Relaxed structures: amorphous Si69Ta31 oxynitride with 36% N

A learned potential made each cell by melting and quenching, and set its density. DFT then relaxed only the atoms.

A cell of the glass (N19O34Si20Ta9), relaxed in r2SCAN:
82
Lattice="10.4337 0 0 0 10.4337 0 0 0 10.4337" pbc="T T T"
Ta 4.452 3.942 0.111
O 3.337 8.305 0.08
O 5.892 7.534 0.168
O 9.272 5.345 0.258
Si 9.47 3.723 0.44
O 8.144 8.813 0.456
O 3.912 5.932 0.709
Si 10.287 6.569 0.695
O 2.324 0.033 0.855
N 3.071 2.968 1.151
N 1.256 5.712 1.21
Si 6.803 8.368 1.182
N 5.806 4.256 1.447
O 6.042 9.644 1.741
Ta 3.153 1.262 2.02
O 7.568 1.419 2.125
N 9.754 3.187 2.073
Ta 1.413 3.754 2.126
O 9.699 7.177 2.118
Ta 2.707 6.398 2.34
O 7.166 7.359 2.453
Si 6.379 0.466 2.703
O 4.884 1.113 2.857
Si 8.77 2.116 3.03
Ta 6.185 5.331 2.967
O 2.188 8.063 3.087
N 1.739 1.805 3.178
O 4.662 6.573 3.201
Si 8.609 7.103 3.329
N 2.365 4.856 3.365
N 9.626 0.808 3.919
N 8.085 5.573 3.913
O 7.863 2.959 4.123
O 7.032 10.273 4.055
O 5.464 4.572 4.449
Si 0.878 0.964 4.5
N 8.952 8.336 4.548
Si 8.537 10.034 4.634
Si 2.088 8.404 4.726
Si 8.301 4.255 5.043
O 0.893 7.336 5.154
N 1.761 10.042 5.159
Ta 4.458 6.273 5.335
O 9.854 3.858 5.413
N 3.5 7.807 5.401
Si 9.932 7.673 5.883
N 0.964 1.769 6.039
O 8.452 10.256 6.237
O 6.02 6.816 6.286
O 9.086 6.422 6.468
Si 10.32 2.913 6.642
N 7.515 4.293 6.605
O 3.47 5.257 6.609
Ta 2.236 0.579 7.139
O 4.037 1.08 7.185
O 10.407 8.5 7.223
O 9.032 2.107 7.417
Ta 7.393 6.189 7.405
Si 8.25 0.617 7.614
O 0.465 3.883 7.811
N 6.733 1.269 7.966
Si 3.034 5.715 8.107
O 1.799 6.769 8.125
Ta 7.236 3.257 8.338
Si 5.094 1.279 8.544
O 7.892 7.725 8.488
Si 0.997 8.13 8.469
N 2.035 9.54 8.534
O 1.826 1.838 8.553
O 4.342 6.57 8.687
O 8.922 10.153 8.801
O 6.865 5.142 8.888
Si 1.5 3.383 8.973
N 5.334 2.955 9.097
N 2.821 4.403 9.143
Si 8.843 8.64 9.435
N 4.455 0.317 9.73
N 10.352 7.817 9.83
O 8.398 3.059 9.873
Si 3.093 9.851 9.938
Si 4.402 7.16 10.179
O 0.602 3.354 10.381

A cell of the glass (N19O34Si20Ta9), relaxed in r2SCAN:
82
Lattice="10.4337 0 0 0 10.4337 0 0 0 10.4337" pbc="T T T"
Si 5.328 2.588 0.098
Si 2.726 4.386 0.115
O 8.949 5.026 0.128
N 6.915 6.484 0.291
O 8.242 1.012 0.406
N 5.417 0.89 0.533
Si 9.846 1.168 0.688
O 9.397 7.618 0.68
O 4.591 8.425 0.704
O 7.01 9.188 0.845
Si 4.064 10.257 0.911
N 3.186 5.806 0.995
Si 0.291 8.48 0.994
O 10.385 10.08 1.026
Si 6.965 0.341 1.148
Si 8.528 6.301 1.061
Si 6.143 7.833 1.065
O 1.76 3.621 1.242
O 5.852 3.347 1.474
Ta 2.844 7.484 1.512
O 10.2 2.052 1.97
O 1.059 7.854 2.285
N 3.46 10.002 2.439
Si 0.866 3.125 2.476
O 6.201 7.509 2.68
N 7.077 0.819 2.8
N 8.485 6.105 2.786
Ta 6.393 2.748 3.119
O 8.163 3.382 3.068
O 0.114 4.351 3.242
O 8.275 8.851 3.437
O 3.395 7.576 3.544
Si 7.589 7.373 3.588
O 1.596 2.232 3.683
Si 8.999 4.664 3.652
Si 3.267 9.308 3.919
Si 8.01 10.372 3.913
O 4.831 2.107 4.098
O 9.512 0.533 4.174
O 6.078 4.367 4.188
Ta 0.804 0.873 4.757
N 1.742 9.539 4.797
Si 3.832 7.249 5.171
O 7.25 0.06 5.339
N 8.578 4.636 5.318
N 7.483 7.05 5.255
N 4.304 8.931 5.306
O 10.185 7.706 5.358
O 4.951 6.201 5.572
Ta 6.59 5.22 5.789
Si 1.248 8.147 5.848
Ta 4.588 2.473 5.937
N 2.383 6.837 5.947
Si 8.828 7.494 6.245
N 3.361 3.792 6.349
N 0.547 1.523 6.487
N 6.293 3.105 6.557
O 0.525 4.452 6.646
O 4.073 0.832 6.721
Si 9.387 4.726 6.804
Si 4.499 9.684 6.839
Si 7.464 10.106 6.906
O 8.513 8.883 7.045
Ta 2.23 5.07 7.138
O 9.176 6.295 7.33
O 1.08 8.576 7.383
O 6.011 9.646 7.432
N 8.037 1.072 7.741
O 6.658 5.579 7.771
Si 7.289 2.643 7.852
N 8.697 3.671 8.003
O 3.583 9.019 7.989
Ta 9.96 1.556 8.092
O 0.321 10.427 8.769
Ta 1.93 9.365 8.928
N 2.277 4.872 8.98
N 6.51 3.155 9.383
Ta 7.383 4.946 9.383
O 10.369 2.112 9.894
O 2.997 0.084 10.159
O 3.875 3.201 10.299
N 1.619 8.145 10.341

A cell of the glass (N19O34Si20Ta9), relaxed in r2SCAN:
82
Lattice="10.4337 0 0 0 10.4337 0 0 0 10.4337" pbc="T T T"
Ta 5.285 1.743 0.1
Si 0.06 5.407 0.249
O 3.763 2.998 0.258
N 3.778 5.957 0.532
O 9.24 4.838 1.147
O 2.913 10.373 1.053
O 0.814 6.451 1.187
Si 0.94 8.03 1.21
Si 7.05 7.406 1.416
N 6.327 5.824 1.666
O 10.052 8.778 1.701
Si 4.769 6.555 1.834
N 5.506 0.947 1.861
N 5.585 8.263 1.875
O 7.169 3.316 2.267
O 2.055 8.314 2.335
Ta 7.934 5.104 2.571
N 8.24 7.171 2.62
Si 2.538 9.842 2.573
Si 5.391 9.847 2.766
O 1.316 0.322 3.126
O 3.958 6.13 3.149
Si 9.228 8.47 3.067
O 8.542 9.888 3.339
Ta 6.149 2.253 3.443
N 3.871 9.676 3.599
O 0.371 2.738 3.887
O 6.296 0.036 4.005
N 5.051 3.655 4.166
Si 0.765 1.185 4.369
O 10.065 8.102 4.399
N 8.364 4.605 4.542
O 1.364 6.098 4.565
Si 8.1 0.279 4.694
N 7.622 1.954 4.656
Ta 4.448 5.415 4.815
O 6.304 6.085 4.995
N 9.751 0.921 5.214
Ta 9.384 2.927 5.176
Si 0.878 7.533 5.22
Si 3.629 8.891 5.161
O 1.978 8.728 5.291
O 1.995 1.264 5.448
O 4.21 7.429 5.456
O 7.826 9.679 5.941
Si 1.274 5.249 5.996
N 2.93 4.754 6.093
Ta 7.277 5.07 6.218
O 0.186 4.067 6.253
N 4.138 10.026 6.426
N 0.521 6.725 6.736
O 5.424 4.658 6.825
O 7.915 3.226 7.044
Ta 2.914 1.071 7.067
Si 3.926 4.141 7.322
O 4.078 2.517 7.438
Si 7.975 9.545 7.529
N 8.07 6.302 7.593
Si 9.703 6.952 7.876
O 1.479 2.301 7.983
O 9.273 8.577 7.974
O 8.061 0.66 8.11
N 6.575 8.69 8.103
Ta 4.65 9.354 8.209
Si 7.884 2.257 8.393
N 2.691 10.366 8.607
N 3.496 4.885 8.769
Si 7.064 7.193 8.791
O 3.847 7.75 8.809
O 5.847 6.179 9.079
O 9.245 2.744 9.183
O 10.107 6.167 9.284
Si 4.265 6.287 9.349
N 5.096 0.286 9.476
Ta 0.603 2.536 9.526
O 6.704 2.551 9.466
Si 2.005 10.168 10.122
O 1.346 8.688 10.225
O 7.636 7.535 10.31
O 0.848 0.903 10.355
N 1.289 4.169 10.424
Si 3.039 4.437 10.375

A cell of the glass (N19O34Si20Ta9), relaxed in r2SCAN:
82
Lattice="10.4337 0 0 0 10.4337 0 0 0 10.4337" pbc="T T T"
N 2.967 3.784 0.539
O 2.051 0.704 0.558
O 5.044 5.585 0.652
O 8.101 6.662 1.016
N 5.812 0.494 1.176
Ta 3.759 0.057 1.265
O 0.672 8.055 1.342
O 8.12 2.001 1.381
Ta 1.818 2.418 1.401
Si 3.729 5.004 1.448
O 2.536 6.126 1.466
O 10.397 3.178 1.695
O 3.678 8.819 2.139
Si 1.351 6.912 2.257
Si 8.682 6.178 2.427
Ta 7.174 0.879 2.516
N 3.409 1.458 2.52
O 0 5.93 2.477
O 8.581 10.005 2.6
O 4.36 4.559 2.871
N 8.354 4.615 2.882
O 8.367 7.389 3.441
N 1.6 2.937 3.467
Ta 10.392 4.085 3.645
O 4.934 6.935 3.591
Si 3.72 8.039 3.577
N 2.156 7.275 3.742
Si 8.089 8.963 3.783
N 6.825 2.276 3.999
N 6.526 9.567 3.959
Si 2.903 1.995 4.063
Si 7.603 3.861 4.182
Si 4.865 5.4 4.192
O 4.189 2.642 4.826
N 3.89 9.013 4.944
N 6.325 4.876 4.98
N 0.805 5.265 4.988
O 2.364 0.847 5.092
N 9.144 3.736 5.112
O 8.988 9.223 5.092
O 3.606 5.435 5.232
Si 2.182 6.249 5.153
Si 5.647 2.038 5.275
Si 5.56 9.472 5.343
Si 2.546 9.828 5.767
O 5.374 0.558 5.858
O 1 9.26 5.853
Si 9.939 8.808 6.303
Ta 9.93 5.249 6.502
O 9.822 7.167 6.54
O 2.175 7.023 6.584
O 6.219 8.603 6.633
N 6.118 2.819 6.702
Si 6.598 4.474 6.684
O 8.08 5.028 7.055
O 3.072 9.667 7.29
O 9.344 9.609 7.6
O 0.773 4.716 7.791
Si 5.172 2.967 8.129
N 5.648 4.659 8.148
Ta 2.834 7.942 8.12
O 3.512 2.971 8.184
Si 6.414 8.447 8.265
O 4.827 7.981 8.694
O 3.284 5.97 8.915
N 7.04 6.986 8.998
N 6.973 9.904 9.024
Si 8.719 10.249 8.973
Ta 2.121 3.951 9.076
O 8.853 1.419 9.189
O 5.764 2.023 9.299
Ta 5.217 6.091 9.308
N 1.555 8.355 9.285
O 9.807 6.941 9.595
N 0.845 2.834 9.814
O 4.286 10.333 9.79
Si 5.808 0.483 9.871
N 8.597 4.504 9.9
Si 8.38 6.208 9.893
Si 0.166 8.246 10.203
O 9.556 9.497 10.16
Ta 9.287 2.886 10.431

A cell of the glass (N19O34Si20Ta9), relaxed in r2SCAN:
82
Lattice="10.4337 0 0 0 10.4337 0 0 0 10.4337" pbc="T T T"
Ta 1.727 2.846 0.406
O 3.168 9.053 0.735
N 8.121 2.96 0.877
Si 1.696 8.327 0.866
O 5.435 7.24 1.021
N 0.661 9.673 1.096
Si 6.098 5.724 1.249
Si 9.514 2.148 1.323
O 7.591 8.996 1.58
O 4.496 0.963 1.662
N 0.305 3.158 1.891
O 2.704 2.849 2.079
O 1.679 7.259 2.089
Si 6.468 7.917 2.122
N 7.33 6.4 2.235
O 5.25 4.805 2.301
N 9.238 0.742 2.364
Si 0.296 10.319 2.682
Si 1.384 2.687 3.077
Ta 7.641 10.218 3.077
O 6.533 1.226 3.247
Si 4.894 1.38 3.184
O 1.26 1.061 3.353
O 9.549 5.117 3.373
N 5.85 8.846 3.368
Si 8.112 5.859 3.609
Si 1.562 7.712 3.644
N 0.283 8.916 3.706
O 4.81 2.846 3.865
Si 5.371 4.374 3.893
O 3.026 8.367 3.937
O 4.195 0.316 4.191
O 1.277 3.722 4.323
Si 4.439 9.125 4.286
N 7.034 4.741 4.474
O 8.491 7.198 4.467
Si 0.207 4.952 4.582
O 8.424 9.731 4.718
N 1.036 6.497 4.77
Si 9.466 8.46 4.824
O 4.316 5.098 4.91
Si 7.857 4.213 5.902
N 9.597 4.482 5.904
O 4.643 8.735 5.858
O 7.437 2.647 6.193
O 10.126 8.202 6.258
Si 1.072 7.187 6.432
Si 3.894 5.24 6.5
N 2.711 6.456 6.889
O 2.005 8.659 6.879
O 2.048 1.03 7.015
O 5.181 1.512 7.087
Si 6.771 1.665 7.3
N 3.402 3.794 7.27
N 5.17 6.114 7.251
O 7.399 0.156 7.435
N 7.786 5.176 7.421
Si 9.571 5.084 7.54
Ta 4.039 7.996 7.495
N 0.392 6.184 7.695
Ta 3.494 2.039 7.78
Si 2.006 10.022 7.804
O 5.818 8.277 8.344
Ta 6.605 6.387 8.447
N 3.542 9.809 8.524
O 6.972 2.363 8.745
O 0.748 9.961 8.787
O 9.577 4.129 8.898
O 8.055 7.711 8.863
Ta 1.959 6.101 8.971
Ta 7.345 9.477 8.98
O 3.56 6.98 9.234
Ta 7.85 3.728 9.699
N 3.161 1.806 9.776
O 8.854 10.157 9.857
O 1.891 4.52 9.995
O 1.165 7.447 10.042
O 5.932 10.235 10.032
Si 0.001 0.024 10.126
N 6.531 5.189 10.096
Ta 4.087 0.076 10.391
N 0.127 1.683 10.381

A cell of the glass (N19O34Si20Ta9), relaxed in r2SCAN:
82
Lattice="10.4337 0 0 0 10.4337 0 0 0 10.4337" pbc="T T T"
Si 6.604 0.999 0.13
O 10.297 7.378 0.082
Ta 0.587 9.241 0.237
O 6.646 5.913 0.381
N 9.114 9.728 0.366
Si 4.564 3.141 0.618
O 7.755 1.675 1.066
O 6.439 10.101 1.131
O 5.846 3.71 1.43
O 3.856 6.276 1.412
O 3.364 2.973 1.725
Si 6.9 4.936 1.663
O 1.495 9.249 1.856
Ta 8.116 10.39 2.013
N 8.282 4.615 2.588
O 8.269 8.622 2.823
O 5.323 8.445 2.929
O 1.356 4.157 3.039
O 6.213 5.892 2.971
O 4.178 0.475 3.195
Si 2.878 3.579 3.165
Ta 4.316 6.844 3.156
O 3.76 4.914 3.526
Si 1.544 8.895 3.468
O 8.906 0.781 3.625
O 0.178 8.102 3.737
Si 5.188 9.804 3.787
O 6.665 0.061 3.894
Si 7.551 5.364 3.928
N 2.814 7.889 4
Ta 10.431 5.014 4.142
Si 9.022 8.017 4.13
O 1.613 10.387 4.147
N 8.765 6.396 4.51
N 3.372 2.731 4.593
Si 7.986 0.237 4.873
Ta 3.143 0.807 4.856
N 6.735 4.498 5.214
N 4.694 6.593 5.175
N 10.125 3.66 5.324
Ta 4.78 4.588 5.299
N 4.461 9.611 5.34
N 8.635 9.175 5.396
Si 3.792 8.03 5.533
N 1.033 5.873 5.573
O 7.607 1.031 6.22
O 0.462 8.408 6.432
O 2.365 0.724 6.625
Si 1.378 7.124 6.681
Si 9.6 9.264 6.789
Ta 0.295 4.447 6.971
N 2.946 7.798 7.011
O 10.149 0.328 7.131
N 4.77 4.121 7.092
Ta 7.157 4.557 7.232
O 9.017 5.042 7.438
O 5.314 1.204 7.482
O 2.219 4.369 7.625
Si 6.94 1.403 7.676
Ta 1.137 1.197 7.984
O 0.685 6.394 8.029
O 0.288 2.804 8.077
N 7.254 2.977 8.103
Si 3.564 3.781 8.25
O 6.586 6.062 8.224
O 8.968 8.795 8.2
O 3.135 2.122 8.559
Si 3.397 8.326 8.653
Si 4.375 1.01 8.785
O 3.946 9.874 8.81
N 7.258 0.392 9.055
N 4.414 7.114 9.425
N 1.891 8.294 9.439
Si 8.062 9.362 9.432
Si 1.036 6.84 9.567
Si 6.16 6.839 9.561
O 1.103 0.407 9.68
O 6.954 8.222 9.677
N 4.082 4.276 9.838
N 5.066 1.675 10.239
O 1.969 5.714 10.198
Si 3.591 5.85 10.31
